Relaxed surfaces of Mo3TeS5 (Cmc21)

Miller indices refer to the conventional cell with roughly a = 9.7 Å, b = 5.6 Å, c = 13.0 Å. A slab's termination, or an adsorbate's site, needn't be the most stable one. Unless it was free, the lattice is the bulk crystal's, which may come from another functional.

A (001) slab (6 Mo, 10 S and 2 Te atoms), relaxed in r2SCAN+rVV10 with the first 6 atoms held:
18
Lattice="5.5842 0 0 -2.7908 4.8368 0 0 0 24.5534" pbc="T T F"
S 3.738 0.02 10.389
S -1.851 3.247 10.389
Te 0.947 1.639 10.774
S 4.632 1.589 13.779
S -0.938 4.806 13.779
S 1.853 3.208 13.859
S 3.735 0.024 7.291
S -1.846 3.247 7.291
S 0.944 1.634 7.37
Mo 4.627 1.635 8.85
Mo 1.896 3.283 8.847
Mo -0.896 4.825 8.85
Mo 3.691 0.009 15.342
Mo 0.899 1.557 15.332
Mo -1.836 3.201 15.342
S 4.644 1.589 16.874
S -0.944 4.817 16.874
Te 1.847 3.198 17.272
